Relaxed structures from a DFT study of one Al atom on free-standing graphene with a divacancy whose 4 rim atoms each carry one H

They can include metastable forms and reference structures, such as a clean host or a free molecule. Learned potentials proposed many of the starting structures, and made any amorphous part.

A slab (AlC70H4, net moment 1 μB), relaxed in r2SCAN+rVV10:
75
Lattice="14.7285 0 0 -7.3642 12.7552 0 0 0 14" pbc="T T F"
H 13.698 0.144 5.864
H -6.766 11.959 5.859
C 6.711 10.224 6.028
C 5.458 10.948 6.033
C 5.484 8.12 6.23
C 4.25 8.832 6.234
C 6.711 8.816 6.178
C 4.239 10.243 6.186
C 7.928 10.927 6.164
C 5.458 12.353 6.17
C 7.952 8.135 6.314
C 3.03 10.977 6.327
C 11.647 0.346 6.441
C 6.73 6.016 6.412
C 5.496 6.716 6.357
C 7.957 6.723 6.4
C 3.028 8.141 6.362
C 1.805 8.859 6.419
C 9.176 8.859 6.42
C -5.564 10.283 6.429
C 1.804 10.275 6.411
C 3.045 12.399 6.434
C 9.187 0.353 6.534
C 7.965 3.896 6.549
C 6.737 4.603 6.51
C 4.269 6.021 6.459
C 9.188 6.019 6.501
C 3.04 6.73 6.461
C 10.407 6.736 6.535
C -4.328 8.156 6.52
C 0.578 8.159 6.514
C -0.649 8.869 6.549
C 0.579 10.989 6.51
C 0.59 12.404 6.545
C 6.73 0.36 6.603
C 6.738 1.778 6.607
C 9.199 1.769 6.574
C 7.969 2.481 6.576
C 10.436 2.469 6.632
C 5.51 3.902 6.583
C 10.422 3.896 6.632
C 4.279 4.613 6.585
C 9.195 4.602 6.559
C -3.093 6.032 6.598
C 1.816 6.035 6.587
C -1.869 6.747 6.604
C 0.584 6.746 6.585
C -1.876 8.165 6.57
C -3.107 8.874 6.564
C -3.12 10.295 6.623
C -0.652 10.287 6.561
C -1.878 10.997 6.629
C 11.665 1.758 6.674
C 5.515 2.491 6.654
C 3.059 3.923 6.732
C 1.828 4.633 6.733
C 11.642 4.616 6.651
C -0.64 6.044 6.655
C -4.35 11.004 6.663
C -1.864 12.413 6.65
C 4.282 0.374 6.763
C 4.286 1.79 6.775
C -1.857 3.918 6.767
C -0.632 4.63 6.778
C 3.07 2.515 6.873
C 12.886 2.502 6.892
C 0.604 3.939 6.875
C -4.317 12.433 6.884
C 1.865 1.822 7.131
C 0.605 2.549 7.133
C 1.917 0.436 7.21
C -0.62 1.902 7.217
H 14.101 0.873 7.525
H -6.336 12.671 7.517
Al 6.416 11.143 8.141

A slab (AlC70H4, net moment 1 μB), relaxed in r2SCAN+rVV10:
75
Lattice="14.7285 0 0 -7.3642 12.7552 0 0 0 14" pbc="T T F"
H 13.657 0.099 5.432
H -6.733 11.929 5.585
C 5.42 12.331 5.778
C 6.743 10.228 5.888
C 5.478 10.941 5.87
C 7.971 10.887 5.855
C 11.658 0.318 6.14
C 6.737 8.83 6.119
C 4.274 10.245 6.125
C 5.512 8.129 6.235
C 7.972 8.136 6.226
C 4.281 8.836 6.247
C -5.545 10.271 6.196
C 3.053 10.966 6.241
C 7.976 6.72 6.325
C 9.195 8.848 6.274
C 3.055 12.38 6.277
C 9.203 0.345 6.389
C 9.212 1.769 6.386
C 11.683 1.756 6.389
C 7.985 2.477 6.431
C 10.439 2.476 6.387
C 7.982 3.893 6.424
C 10.436 3.889 6.426
C 6.754 4.603 6.442
C 9.207 4.599 6.411
C 6.751 6.015 6.371
C 9.204 6.017 6.386
C 5.52 6.723 6.363
C 10.428 6.731 6.414
C -4.306 8.146 6.389
C 3.059 8.142 6.389
C -3.083 8.863 6.429
C 1.83 8.853 6.417
C 1.825 10.266 6.365
C 0.604 10.98 6.435
C 0.612 12.398 6.438
C 6.749 0.355 6.487
C 6.755 1.771 6.492
C 5.53 3.899 6.531
C 11.663 4.608 6.482
C -3.071 6.024 6.476
C 4.296 6.023 6.478
C -1.848 6.737 6.518
C 3.067 6.732 6.493
C -1.855 8.156 6.481
C 0.603 8.151 6.499
C -0.625 8.861 6.49
C -3.097 10.288 6.462
C -0.63 10.277 6.48
C -4.325 10.997 6.452
C -1.857 10.988 6.504
C -1.845 12.407 6.522
C 4.299 0.364 6.622
C 5.532 2.484 6.569
C 12.914 2.484 6.565
C -1.837 3.911 6.59
C 4.304 4.612 6.571
C -0.618 6.032 6.605
C 1.842 6.033 6.602
C 0.61 6.739 6.58
C 4.306 1.781 6.674
C 3.082 3.915 6.701
C -0.611 4.619 6.692
C 1.855 4.627 6.721
C -4.304 12.417 6.699
C 3.089 2.503 6.783
C 0.63 3.922 6.816
H 14.202 0.781 6.885
C -0.601 1.846 6.945
C 1.919 0.401 7.032
C 1.877 1.798 6.982
C 0.636 2.527 6.985
H -6.328 12.614 7.326
Al 12.505 1.323 8.568

A slab (AlC70H4, net moment 1 μB), relaxed in r2SCAN+rVV10:
75
Lattice="14.7285 0 0 -7.3642 12.7552 0 0 0 14" pbc="T T F"
H -6.714 11.896 5.287
H 13.744 0.118 5.483
C 6.767 10.209 5.64
C 7.993 10.859 5.571
C 5.51 10.939 5.666
C 5.471 12.329 5.678
C 6.757 8.806 5.837
C 4.297 10.229 5.848
C 5.53 8.104 5.92
C 7.989 8.108 5.928
C 4.3 8.814 5.922
C -5.523 10.238 5.896
C 11.683 0.304 5.973
C 6.766 5.986 6.039
C 5.536 6.695 6.018
C 7.992 6.691 6.013
C 3.077 8.115 6.032
C 9.214 8.818 5.978
C 1.846 10.241 6.04
C 3.077 10.946 5.956
C 3.081 12.361 6.017
C 9.221 0.319 6.099
C 9.23 1.738 6.11
C 8.002 2.446 6.128
C 10.465 2.443 6.148
C 7.996 3.864 6.116
C 6.77 4.573 6.106
C 9.222 4.571 6.122
C 4.31 5.992 6.104
C 9.219 5.987 6.085
C 3.083 6.701 6.115
C 10.444 6.702 6.115
C -4.287 8.117 6.084
C 0.62 8.122 6.148
C -3.066 8.833 6.113
C 1.848 8.827 6.067
C -0.61 10.249 6.148
C -3.077 10.259 6.142
C -4.304 10.966 6.137
C 0.622 10.952 6.109
C 0.629 12.371 6.121
C 6.766 0.326 6.163
C 6.771 1.742 6.167
C 11.699 1.735 6.19
C 5.546 2.454 6.222
C 5.544 3.868 6.175
C 10.449 3.862 6.17
C 4.318 4.58 6.193
C 11.668 4.581 6.216
C -3.058 5.998 6.183
C 1.857 6 6.223
C -1.834 6.709 6.213
C 0.625 6.708 6.227
C -1.838 8.127 6.159
C -0.607 8.832 6.154
C -1.838 10.959 6.179
C -1.828 12.376 6.198
C 4.315 0.332 6.299
C 4.319 1.75 6.329
C 3.096 3.88 6.317
C 1.872 4.593 6.333
C -0.603 6.005 6.296
C 3.101 2.47 6.429
C -1.843 3.876 6.362
C -0.604 4.593 6.428
C -4.287 12.384 6.383
C 12.889 2.457 6.462
C 0.648 3.885 6.481
C 1.934 0.367 6.72
C 1.893 1.759 6.667
C 0.648 2.486 6.703
C -0.622 1.876 6.973
H -6.323 12.589 6.996
H 14.09 0.837 7.258
Al -0.406 3.281 8.713

A slab (AlC70H4), relaxed in r2SCAN+rVV10:
75
Lattice="14.7285 0 0 -7.3642 12.7552 0 0 0 14" pbc="T T F"
H 8.144 11.084 5.346
H 5.529 12.595 5.343
C 7.968 10.955 6.433
C 5.502 12.378 6.43
C 6.7 10.211 6.644
C 5.491 10.909 6.643
Al 0.019 0.036 6.934
C 6.731 8.829 6.907
C 4.279 10.245 6.905
C 11.672 0.36 6.965
C 7.977 8.144 7.003
C -5.526 10.29 6.971
C 3.062 10.981 7.001
C 3.085 12.417 7.047
C 5.515 8.136 7.079
C 4.286 8.845 7.079
C 9.209 8.882 7.052
C 9.218 0.364 7.211
C 6.757 6.03 7.245
C 9.218 6.03 7.236
C 5.529 6.732 7.241
C 7.985 6.743 7.157
C -4.295 8.166 7.216
C 3.064 8.155 7.242
C 1.842 8.868 7.245
C 1.845 10.287 7.156
C 0.611 10.999 7.236
C 6.751 0.367 7.33
C 9.226 1.778 7.259
C 11.7 1.753 7.251
C 7.991 2.49 7.315
C 10.46 2.477 7.285
C 7.991 3.904 7.316
C 10.453 3.897 7.319
C 6.762 4.617 7.341
C 9.221 4.612 7.291
C -3.06 6.031 7.331
C 10.439 6.744 7.257
C -1.841 8.166 7.32
C 0.616 8.165 7.343
C -3.075 8.88 7.265
C -0.616 8.874 7.319
C -3.087 10.297 7.291
C -0.618 10.293 7.294
C -4.333 11.01 7.258
C -1.853 11.002 7.324
C 0.619 12.414 7.255
C 6.761 1.784 7.368
C 5.539 3.917 7.45
C 11.675 4.612 7.351
C 4.306 6.039 7.381
C -1.837 6.748 7.371
C 3.075 6.75 7.381
C -1.845 12.417 7.354
C 4.285 0.371 7.473
C 5.534 2.495 7.474
C 12.918 2.483 7.497
C -1.823 3.897 7.471
C 4.315 4.633 7.497
C -0.607 6.041 7.475
C 1.854 6.054 7.498
C 0.621 6.756 7.452
C -4.31 12.43 7.502
C 4.31 1.797 7.581
C 3.093 3.943 7.642
C -0.6 4.632 7.581
C 1.867 4.651 7.642
C 3.097 2.531 7.734
C 0.642 3.948 7.734
C -0.57 1.813 7.848
C 1.855 0.414 7.851
C 1.889 1.852 7.936
C 0.658 2.563 7.935
H 13.997 1.071 8.656
H -6.075 12.659 8.657

A slab (AlC70H4), relaxed in r2SCAN+rVV10:
75
Lattice="14.7285 0 0 -7.3642 12.7552 0 0 0 14" pbc="T T F"
H -0.466 2.303 5.529
H 7.826 10.451 5.531
C -0.509 1.905 6.56
C 7.871 10.85 6.562
Al -0.001 0 6.707
C 12.908 2.481 7.087
C -5.546 10.275 7.088
C 0.676 2.559 7.22
C -1.832 3.891 7.198
C -0.603 4.63 7.233
C 7.966 8.125 7.236
C 9.195 8.865 7.199
C 6.687 10.197 7.224
C 11.713 1.762 7.318
C 0.644 3.945 7.331
C 11.668 4.603 7.315
C -3.067 6.024 7.337
C -0.615 6.031 7.343
C 9.211 6.014 7.348
C -1.848 6.742 7.346
C 7.978 6.725 7.345
C 10.43 6.732 7.338
C -4.306 8.153 7.316
C 6.718 8.811 7.335
C -4.351 10.993 7.317
C 11.693 0.332 7.446
C 4.272 0.36 7.445
C 6.745 0.354 7.448
C 9.219 0.35 7.426
C 9.229 1.766 7.424
C 10.463 2.471 7.38
C 7.99 3.89 7.44
C 10.448 3.887 7.354
C 9.214 4.598 7.383
C -1.852 8.157 7.382
C -3.086 8.869 7.354
C -0.627 8.866 7.439
C -3.1 10.285 7.38
C -1.866 10.989 7.423
C -4.331 12.423 7.444
C -1.857 12.405 7.425
C 0.617 12.402 7.448
C 3.09 12.396 7.447
C 4.295 1.786 7.534
C 6.758 1.769 7.474
C 1.842 1.853 7.512
C 5.527 2.481 7.525
C 7.993 2.474 7.451
C 3.08 3.928 7.548
C 5.531 3.899 7.538
C 1.855 4.639 7.512
C 6.759 4.601 7.485
C 1.84 6.043 7.525
C 6.752 6.011 7.457
C 0.61 6.744 7.455
C 5.523 6.712 7.527
C 5.508 8.117 7.516
C 0.604 8.155 7.485
C 1.832 8.856 7.539
C -0.631 10.282 7.451
C 1.836 10.275 7.526
C 5.52 10.903 7.516
C 0.605 10.987 7.474
C 3.067 10.97 7.537
C 1.817 0.415 7.621
C 3.082 2.524 7.553
C 4.309 4.616 7.559
C 4.297 6.021 7.564
C 3.066 6.734 7.564
C 3.053 8.14 7.56
C 4.283 8.828 7.552
C 4.281 10.232 7.557
C 5.546 12.341 7.624
H 1.22 0.035 8.47
H 6.144 12.723 8.471
